Relaxed structures from a DFT study of these cases:
- the reaction MoO2Cl2 → MoOCl* + O* + Cl* (in which further bonds part too) on bare Mo(110)
- the reaction MoO2Cl2 → MoO2Cl* + Cl* on bare Mo(110)
- MoO2Cl2 adsorbed on bare Mo(110)

They can include metastable forms and reference structures, such as a clean host or a free molecule. Learned potentials proposed many of the starting structures, and made any amorphous part.

A slab (Cl2Mo65O2), relaxed in r2SCAN+rVV10 with the first 32 atoms held:
69
Lattice="10.8912 0 0 -3.6304 10.2683 0 0 0 25" pbc="T T F"
Mo 0.908 1.284 6
Mo 3.63 1.284 6
Mo 6.353 1.284 6
Mo 9.076 1.284 6
Mo 0 3.851 6
Mo 2.723 3.851 6
Mo 5.446 3.851 6
Mo 8.168 3.851 6
Mo -0.908 6.418 6
Mo 1.815 6.418 6
Mo 4.538 6.418 6
Mo 7.261 6.418 6
Mo -1.815 8.985 6
Mo 0.908 8.985 6
Mo 3.63 8.985 6
Mo 6.353 8.985 6
Mo 0 0 8.223
Mo 2.723 0 8.223
Mo 5.446 0 8.223
Mo 8.168 0 8.223
Mo -0.908 2.567 8.223
Mo 1.815 2.567 8.223
Mo 4.538 2.567 8.223
Mo 7.261 2.567 8.223
Mo -1.815 5.134 8.223
Mo 0.908 5.134 8.223
Mo 3.63 5.134 8.223
Mo 6.353 5.134 8.223
Mo -2.723 7.701 8.223
Mo 0 7.701 8.223
Mo 2.723 7.701 8.223
Mo 5.446 7.701 8.223
Mo 6.348 1.287 10.433
Mo 2.668 3.8 10.395
Mo 5.467 3.845 10.423
Mo 4.569 6.458 10.433
Mo 3.655 9.002 10.434
Mo 0.902 1.257 10.466
Mo 3.622 1.276 10.454
Mo 9.076 1.291 10.475
Mo -0.013 3.837 10.464
Mo 8.154 3.873 10.456
Mo -0.883 6.406 10.491
Mo 1.813 6.409 10.468
Mo 7.26 6.423 10.471
Mo -1.814 8.975 10.452
Mo 0.908 8.969 10.465
Mo 6.373 8.99 10.461
Mo 3.676 5.022 12.435
Mo 5.439 0.043 12.58
Mo 8.159 0.027 12.55
Mo 4.568 2.506 12.578
Mo -0.904 2.588 12.567
Mo 1.835 2.581 12.617
Mo 7.23 2.598 12.584
Mo 9.056 5.134 12.594
Mo 8.17 7.685 12.592
Mo -3.619 10.25 12.576
Mo -0.902 10.231 12.592
Mo -0.03 7.727 12.668
Mo 5.42 7.696 12.68
Mo 2.707 7.828 12.683
Mo 0.887 5.116 12.753
Mo 6.372 5.078 12.766
O 1.343 6.822 13.977
O 4.104 7.754 14.249
Mo 3.237 5.962 14.461
Cl 1.638 3.973 14.944
Cl 5.503 5.219 15.183

A slab (Cl2Mo65O2), relaxed in r2SCAN+rVV10 with the first 32 atoms held:
69
Lattice="10.8912 0 0 -3.6304 10.2683 0 0 0 25" pbc="T T F"
Mo 0.908 1.284 6
Mo 3.63 1.284 6
Mo 6.353 1.284 6
Mo 9.076 1.284 6
Mo 0 3.851 6
Mo 2.723 3.851 6
Mo 5.446 3.851 6
Mo 8.168 3.851 6
Mo -0.908 6.418 6
Mo 1.815 6.418 6
Mo 4.538 6.418 6
Mo 7.261 6.418 6
Mo -1.815 8.985 6
Mo 0.908 8.985 6
Mo 3.63 8.985 6
Mo 6.353 8.985 6
Mo 0 0 8.223
Mo 2.723 0 8.223
Mo 5.446 0 8.223
Mo 8.168 0 8.223
Mo -0.908 2.567 8.223
Mo 1.815 2.567 8.223
Mo 4.538 2.567 8.223
Mo 7.261 2.567 8.223
Mo -1.815 5.134 8.223
Mo 0.908 5.134 8.223
Mo 3.63 5.134 8.223
Mo 6.353 5.134 8.223
Mo -2.723 7.701 8.223
Mo 0 7.701 8.223
Mo 2.723 7.701 8.223
Mo 5.446 7.701 8.223
Mo -0.03 3.782 10.394
Mo -0.92 6.436 10.422
Mo 4.546 6.447 10.434
Mo 7.266 6.414 10.433
Mo 1.843 6.46 10.433
Mo 0.899 1.267 10.464
Mo 3.611 1.302 10.491
Mo 6.343 1.281 10.452
Mo 9.053 1.27 10.466
Mo 2.716 3.845 10.468
Mo 5.431 3.846 10.465
Mo 8.164 3.84 10.454
Mo -1.788 8.979 10.457
Mo 0.913 8.986 10.471
Mo 3.628 9.005 10.461
Mo 6.361 8.987 10.475
Mo 0.787 5.14 12.435
Mo 0.017 0.011 12.567
Mo 8.147 0.005 12.576
Mo -0.902 2.59 12.617
Mo 7.225 2.56 12.592
Mo 6.396 5.142 12.58
Mo 9.009 5.142 12.578
Mo -2.683 7.681 12.584
Mo 5.474 7.701 12.551
Mo -0.901 10.249 12.593
Mo 1.8 10.264 12.591
Mo 4.572 2.548 12.668
Mo 3.755 5.161 12.683
Mo 2.727 7.675 12.68
Mo 1.805 2.542 12.754
Mo -0.059 7.7 12.767
O 3.261 3.54 13.977
O 3.218 6.455 14.249
Mo 1.818 5.04 14.461
Cl 0.476 2.869 14.944
Cl 0.362 6.927 15.184

A slab (Cl2Mo65O2), relaxed in r2SCAN+rVV10 with the first 32 atoms held:
69
Lattice="10.8912 0 0 -3.6304 10.2683 0 0 0 25" pbc="T T F"
Mo 0.908 1.284 6
Mo 3.63 1.284 6
Mo 6.353 1.284 6
Mo 9.076 1.284 6
Mo 0 3.851 6
Mo 2.723 3.851 6
Mo 5.446 3.851 6
Mo 8.168 3.851 6
Mo -0.908 6.418 6
Mo 1.815 6.418 6
Mo 4.538 6.418 6
Mo 7.261 6.418 6
Mo -1.815 8.985 6
Mo 0.908 8.985 6
Mo 3.63 8.985 6
Mo 6.353 8.985 6
Mo 0 0 8.223
Mo 2.723 0 8.223
Mo 5.446 0 8.223
Mo 8.168 0 8.223
Mo -0.908 2.567 8.223
Mo 1.815 2.567 8.223
Mo 4.538 2.567 8.223
Mo 7.261 2.567 8.223
Mo -1.815 5.134 8.223
Mo 0.908 5.134 8.223
Mo 3.63 5.134 8.223
Mo 6.353 5.134 8.223
Mo -2.723 7.701 8.223
Mo 0 7.701 8.223
Mo 2.723 7.701 8.223
Mo 5.446 7.701 8.223
Mo 3.613 1.268 10.441
Mo 6.353 1.279 10.445
Mo 2.704 3.823 10.447
Mo 5.462 3.837 10.432
Mo 8.178 3.852 10.441
Mo -1.825 8.983 10.448
Mo 0.891 8.983 10.445
Mo 3.677 8.992 10.432
Mo 6.366 8.993 10.439
Mo 0.904 1.273 10.465
Mo 9.081 1.289 10.465
Mo 0.003 3.84 10.455
Mo -0.891 6.408 10.477
Mo 1.814 6.394 10.454
Mo 4.541 6.43 10.47
Mo 7.246 6.45 10.466
Mo 5.435 0.035 12.579
Mo 4.598 2.506 12.601
Mo 7.323 2.53 12.599
Mo 1.832 2.587 12.623
Mo 9.979 2.57 12.576
Mo -1.796 5.12 12.587
Mo 3.706 5.057 12.553
Mo 6.452 5.073 12.575
Mo 8.138 7.692 12.587
Mo -0.068 7.758 12.637
Mo 2.645 7.772 12.572
Mo -0.907 10.249 12.588
Mo 4.531 10.232 12.563
Mo 7.252 10.221 12.591
Mo 0.866 5.121 12.751
Mo 5.365 7.677 12.955
O 1.301 6.896 13.961
Mo 3.202 6.308 14.521
Cl 5.077 4.165 14.564
O 4.825 7.327 14.756
Cl 1.599 4.158 14.956

A slab (Cl2Mo65O2), relaxed in r2SCAN+rVV10 with the first 32 atoms held:
69
Lattice="10.8912 0 0 -3.6304 10.2683 0 0 0 25" pbc="T T F"
Mo 0.908 1.284 6
Mo 3.63 1.284 6
Mo 6.353 1.284 6
Mo 9.076 1.284 6
Mo 0 3.851 6
Mo 2.723 3.851 6
Mo 5.446 3.851 6
Mo 8.168 3.851 6
Mo -0.908 6.418 6
Mo 1.815 6.418 6
Mo 4.538 6.418 6
Mo 7.261 6.418 6
Mo -1.815 8.985 6
Mo 0.908 8.985 6
Mo 3.63 8.985 6
Mo 6.353 8.985 6
Mo 0 0 8.223
Mo 2.723 0 8.223
Mo 5.446 0 8.223
Mo 8.168 0 8.223
Mo -0.908 2.567 8.223
Mo 1.815 2.567 8.223
Mo 4.538 2.567 8.223
Mo 7.261 2.567 8.223
Mo -1.815 5.134 8.223
Mo 0.908 5.134 8.223
Mo 3.63 5.134 8.223
Mo 6.353 5.134 8.223
Mo -2.723 7.701 8.223
Mo 0 7.701 8.223
Mo 2.723 7.701 8.223
Mo 5.446 7.701 8.223
Mo 6.343 1.296 10.441
Mo -0.011 3.826 10.444
Mo 2.673 3.789 10.386
Mo 5.475 3.839 10.43
Mo 4.563 6.455 10.438
Mo 3.649 9 10.443
Mo 0.888 1.259 10.463
Mo 3.624 1.28 10.465
Mo 9.07 1.285 10.471
Mo 8.163 3.863 10.459
Mo -0.887 6.407 10.482
Mo 1.807 6.414 10.462
Mo 7.261 6.425 10.476
Mo -1.811 8.974 10.46
Mo 0.908 8.976 10.461
Mo 6.363 8.984 10.467
Mo 3.691 5.041 12.421
Mo 8.157 0.036 12.555
Mo 5.413 0.057 12.587
Mo -0.858 2.61 12.588
Mo 1.783 2.616 12.621
Mo 7.227 2.607 12.588
Mo -1.8 5.141 12.581
Mo 8.163 7.692 12.587
Mo -0.895 10.212 12.583
Mo -3.623 10.254 12.577
Mo 4.552 2.501 12.66
Mo 6.417 5.091 12.731
Mo 0.945 5.179 12.685
Mo -0.003 7.733 12.679
Mo 5.407 7.697 12.706
Mo 2.696 7.843 12.681
O 1.419 6.721 13.986
O 4.04 7.862 14.258
Mo 3.453 5.967 14.461
Cl 3.156 3.194 14.753
Cl 5.74 5.443 15.177

A slab (Cl2Mo65O2), relaxed in r2SCAN+rVV10 with the first 32 atoms held:
69
Lattice="10.8912 0 0 -3.6304 10.2683 0 0 0 25" pbc="T T F"
Mo 0.908 1.284 6
Mo 3.63 1.284 6
Mo 6.353 1.284 6
Mo 9.076 1.284 6
Mo 0 3.851 6
Mo 2.723 3.851 6
Mo 5.446 3.851 6
Mo 8.168 3.851 6
Mo -0.908 6.418 6
Mo 1.815 6.418 6
Mo 4.538 6.418 6
Mo 7.261 6.418 6
Mo -1.815 8.985 6
Mo 0.908 8.985 6
Mo 3.63 8.985 6
Mo 6.353 8.985 6
Mo 0 0 8.223
Mo 2.723 0 8.223
Mo 5.446 0 8.223
Mo 8.168 0 8.223
Mo -0.908 2.567 8.223
Mo 1.815 2.567 8.223
Mo 4.538 2.567 8.223
Mo 7.261 2.567 8.223
Mo -1.815 5.134 8.223
Mo 0.908 5.134 8.223
Mo 3.63 5.134 8.223
Mo 6.353 5.134 8.223
Mo -2.723 7.701 8.223
Mo 0 7.701 8.223
Mo 2.723 7.701 8.223
Mo 5.446 7.701 8.223
Mo 0.926 1.32 10.422
Mo 2.723 3.85 10.43
Mo 8.168 3.851 10.426
Mo 4.52 6.381 10.423
Mo 0.908 8.985 10.444
Mo 3.636 1.284 10.456
Mo 6.385 1.268 10.457
Mo 9.087 1.284 10.466
Mo 5.444 3.847 10.461
Mo 0.002 3.854 10.461
Mo -0.939 6.433 10.457
Mo 1.81 6.417 10.456
Mo 7.25 6.417 10.466
Mo -1.814 8.996 10.453
Mo 3.63 8.974 10.452
Mo 6.353 8.985 10.471
Mo 0.055 0.005 12.583
Mo 1.864 2.534 12.588
Mo 4.529 2.54 12.558
Mo 7.266 2.574 12.581
Mo 9.923 2.644 12.596
Mo 6.414 5.058 12.596
Mo 9.071 5.127 12.581
Mo 0.917 5.161 12.558
Mo 3.582 5.166 12.588
Mo -0.004 7.704 12.589
Mo 2.683 7.741 12.583
Mo 5.391 7.697 12.583
Mo -0.867 10.228 12.584
Mo 1.819 10.265 12.589
Mo 8.104 0.028 12.909
Mo -2.657 7.672 12.906
Cl 0.398 1.962 14.545
Cl 5.048 5.748 14.543
Mo 6.359 8.989 14.503
O 7.827 7.793 14.778
O 4.881 10.175 14.779

A slab (Cl2Mo65O2), relaxed in r2SCAN+rVV10 with the first 32 atoms held:
69
Lattice="10.8912 0 0 -3.6304 10.2683 0 0 0 25" pbc="T T F"
Mo 0.908 1.284 6
Mo 3.63 1.284 6
Mo 6.353 1.284 6
Mo 9.076 1.284 6
Mo 0 3.851 6
Mo 2.723 3.851 6
Mo 5.446 3.851 6
Mo 8.168 3.851 6
Mo -0.908 6.418 6
Mo 1.815 6.418 6
Mo 4.538 6.418 6
Mo 7.261 6.418 6
Mo -1.815 8.985 6
Mo 0.908 8.985 6
Mo 3.63 8.985 6
Mo 6.353 8.985 6
Mo 0 0 8.223
Mo 2.723 0 8.223
Mo 5.446 0 8.223
Mo 8.168 0 8.223
Mo -0.908 2.567 8.223
Mo 1.815 2.567 8.223
Mo 4.538 2.567 8.223
Mo 7.261 2.567 8.223
Mo -1.815 5.134 8.223
Mo 0.908 5.134 8.223
Mo 3.63 5.134 8.223
Mo 6.353 5.134 8.223
Mo -2.723 7.701 8.223
Mo 0 7.701 8.223
Mo 2.723 7.701 8.223
Mo 5.446 7.701 8.223
Mo 0.938 1.342 10.387
Mo 3.64 1.286 10.449
Mo 9.069 1.292 10.444
Mo 8.182 3.839 10.448
Mo -0.92 6.43 10.447
Mo -1.816 8.983 10.445
Mo 0.905 8.988 10.445
Mo 6.363 1.268 10.454
Mo 2.736 3.844 10.459
Mo -0.005 3.862 10.463
Mo 5.451 3.85 10.459
Mo 1.819 6.411 10.473
Mo 4.527 6.405 10.466
Mo 7.258 6.43 10.479
Mo 3.635 8.964 10.472
Mo 6.338 8.974 10.455
Mo 0.041 0.053 12.448
Mo 1.825 2.541 12.571
Mo 7.276 2.539 12.588
Mo 4.532 2.57 12.582
Mo 3.676 5.127 12.621
Mo 6.405 5.063 12.566
Mo 9.074 5.113 12.583
Mo 0.889 5.152 12.556
Mo -0.039 7.707 12.58
Mo 2.665 7.744 12.601
Mo -0.891 10.244 12.585
Mo 1.791 10.254 12.591
Mo -0.898 2.598 12.678
Mo 5.488 7.645 12.691
Mo 8.101 0.041 12.768
Mo 8.168 7.65 12.761
O 6.969 7.756 14.417
Cl 3.844 6.796 14.556
Mo 6.553 9.599 14.575
O 4.802 10.156 14.71
Cl -0.048 1.835 14.952

A slab (Cl2Mo65O2), relaxed in r2SCAN+rVV10 with the first 32 atoms held:
69
Lattice="10.8912 0 0 -3.6304 10.2683 0 0 0 25" pbc="T T F"
Mo 0.908 1.284 6
Mo 3.63 1.284 6
Mo 6.353 1.284 6
Mo 9.076 1.284 6
Mo 0 3.851 6
Mo 2.723 3.851 6
Mo 5.446 3.851 6
Mo 8.168 3.851 6
Mo -0.908 6.418 6
Mo 1.815 6.418 6
Mo 4.538 6.418 6
Mo 7.261 6.418 6
Mo -1.815 8.985 6
Mo 0.908 8.985 6
Mo 3.63 8.985 6
Mo 6.353 8.985 6
Mo 0 0 8.223
Mo 2.723 0 8.223
Mo 5.446 0 8.223
Mo 8.168 0 8.223
Mo -0.908 2.567 8.223
Mo 1.815 2.567 8.223
Mo 4.538 2.567 8.223
Mo 7.261 2.567 8.223
Mo -1.815 5.134 8.223
Mo 0.908 5.134 8.223
Mo 3.63 5.134 8.223
Mo 6.353 5.134 8.223
Mo -2.723 7.701 8.223
Mo 0 7.701 8.223
Mo 2.723 7.701 8.223
Mo 5.446 7.701 8.223
Mo 3.638 1.27 10.448
Mo 9.077 1.291 10.441
Mo 2.722 3.831 10.444
Mo 8.163 3.836 10.436
Mo 1.79 6.423 10.424
Mo 0.931 8.985 10.446
Mo 6.359 9.004 10.431
Mo 0.911 1.284 10.456
Mo 6.347 1.28 10.465
Mo 5.446 3.836 10.458
Mo -0.008 3.853 10.458
Mo -0.912 6.419 10.464
Mo 4.546 6.423 10.463
Mo 7.272 6.422 10.456
Mo -1.8 8.977 10.466
Mo 3.638 8.978 10.468
Mo 3.512 5.147 12.542
Mo 2.734 0.035 12.588
Mo 5.387 0.072 12.579
Mo 7.349 2.491 12.575
Mo -0.907 2.578 12.593
Mo 1.808 2.56 12.563
Mo 0.957 5.096 12.6
Mo 9.067 5.108 12.633
Mo 0.07 7.677 12.622
Mo 5.53 7.679 12.643
Mo 8.122 7.759 12.634
Mo -3.597 10.259 12.564
Mo 4.531 10.266 12.616
Mo 4.592 2.603 12.682
Mo 6.39 5.1 12.663
Mo 2.68 7.693 12.679
O 4.866 4.306 13.955
Cl -1.433 6.793 14.512
Mo 5.017 6.158 14.74
Cl 4.125 8.512 14.666
O 5.979 6.291 16.122

A slab (Cl2Mo65O2), relaxed in r2SCAN+rVV10 with the first 32 atoms held:
69
Lattice="10.8912 0 0 -3.6304 10.2683 0 0 0 25" pbc="T T F"
Mo 0.908 1.284 6
Mo 3.63 1.284 6
Mo 6.353 1.284 6
Mo 9.076 1.284 6
Mo 0 3.851 6
Mo 2.723 3.851 6
Mo 5.446 3.851 6
Mo 8.168 3.851 6
Mo -0.908 6.418 6
Mo 1.815 6.418 6
Mo 4.538 6.418 6
Mo 7.261 6.418 6
Mo -1.815 8.985 6
Mo 0.908 8.985 6
Mo 3.63 8.985 6
Mo 6.353 8.985 6
Mo 0 0 8.223
Mo 2.723 0 8.223
Mo 5.446 0 8.223
Mo 8.168 0 8.223
Mo -0.908 2.567 8.223
Mo 1.815 2.567 8.223
Mo 4.538 2.567 8.223
Mo 7.261 2.567 8.223
Mo -1.815 5.134 8.223
Mo 0.908 5.134 8.223
Mo 3.63 5.134 8.223
Mo 6.353 5.134 8.223
Mo -2.723 7.701 8.223
Mo 0 7.701 8.223
Mo 2.723 7.701 8.223
Mo 5.446 7.701 8.223
Mo 3.612 1.273 10.435
Mo 9.082 1.298 10.427
Mo 2.717 3.833 10.435
Mo 7.258 6.445 10.45
Mo 0.906 8.985 10.447
Mo 3.637 8.986 10.447
Mo 6.356 9.006 10.427
Mo 0.909 1.283 10.456
Mo 6.349 1.294 10.455
Mo -0.003 3.851 10.454
Mo 5.427 3.858 10.486
Mo 8.154 3.854 10.465
Mo -0.912 6.418 10.454
Mo 1.833 6.401 10.47
Mo 4.549 6.409 10.473
Mo -1.814 8.979 10.455
Mo 0.014 0.009 12.547
Mo 5.401 0.008 12.543
Mo 2.73 -0.001 12.587
Mo 8.138 0.018 12.596
Mo 7.352 2.485 12.614
Mo -0.911 2.578 12.582
Mo 1.829 2.567 12.576
Mo 4.493 2.596 12.619
Mo 0.898 5.118 12.579
Mo 9.071 5.142 12.573
Mo -2.714 7.687 12.61
Mo -0.012 7.71 12.581
Mo 2.706 7.748 12.582
Mo 5.515 7.711 12.619
Mo 6.326 5.159 12.695
Mo 3.537 5.13 12.796
Cl 6.044 3.282 14.518
O 3.684 5.3 14.742
Cl 4.301 8.667 14.751
Mo 5.183 6.404 14.905
O 6.461 6.213 16.001

A slab (Cl2Mo65O2), relaxed in r2SCAN+rVV10 with the first 32 atoms held:
69
Lattice="10.8912 0 0 -3.6304 10.2683 0 0 0 25" pbc="T T F"
Mo 0.908 1.284 6
Mo 3.63 1.284 6
Mo 6.353 1.284 6
Mo 9.076 1.284 6
Mo 0 3.851 6
Mo 2.723 3.851 6
Mo 5.446 3.851 6
Mo 8.168 3.851 6
Mo -0.908 6.418 6
Mo 1.815 6.418 6
Mo 4.538 6.418 6
Mo 7.261 6.418 6
Mo -1.815 8.985 6
Mo 0.908 8.985 6
Mo 3.63 8.985 6
Mo 6.353 8.985 6
Mo 0 0 8.223
Mo 2.723 0 8.223
Mo 5.446 0 8.223
Mo 8.168 0 8.223
Mo -0.908 2.567 8.223
Mo 1.815 2.567 8.223
Mo 4.538 2.567 8.223
Mo 7.261 2.567 8.223
Mo -1.815 5.134 8.223
Mo 0.908 5.134 8.223
Mo 3.63 5.134 8.223
Mo 6.353 5.134 8.223
Mo -2.723 7.701 8.223
Mo 0 7.701 8.223
Mo 2.723 7.701 8.223
Mo 5.446 7.701 8.223
Mo 0.908 1.289 10.442
Mo 3.629 1.282 10.448
Mo 9.075 1.284 10.441
Mo -0.035 3.839 10.419
Mo 7.262 6.42 10.448
Mo -1.828 8.993 10.45
Mo 3.63 9.022 10.419
Mo 6.348 8.982 10.442
Mo 6.335 1.3 10.467
Mo 2.738 3.84 10.455
Mo 5.442 3.853 10.489
Mo 8.147 3.862 10.466
Mo -0.919 6.42 10.475
Mo 1.823 6.412 10.455
Mo 4.553 6.406 10.455
Mo 0.902 8.995 10.475
Mo -0.914 2.591 12.547
Mo 4.513 10.266 12.547
Mo 2.633 0.046 12.571
Mo 10.849 0.029 12.6
Mo 4.519 2.543 12.628
Mo 7.346 2.508 12.614
Mo 1.837 2.585 12.59
Mo 0.949 5.08 12.576
Mo 6.369 5.16 12.628
Mo 2.787 7.68 12.576
Mo 5.436 7.675 12.589
Mo 8.094 7.769 12.572
Mo -1.767 5.217 12.678
Mo -0.17 7.821 12.713
Mo 1.753 10.195 12.679
Mo 3.575 5.174 12.784
O -0.242 6.134 13.972
O 1.398 8.451 13.972
Cl 6.097 3.39 14.513
Mo 1.842 6.399 14.459
Cl 3.558 5.184 15.447
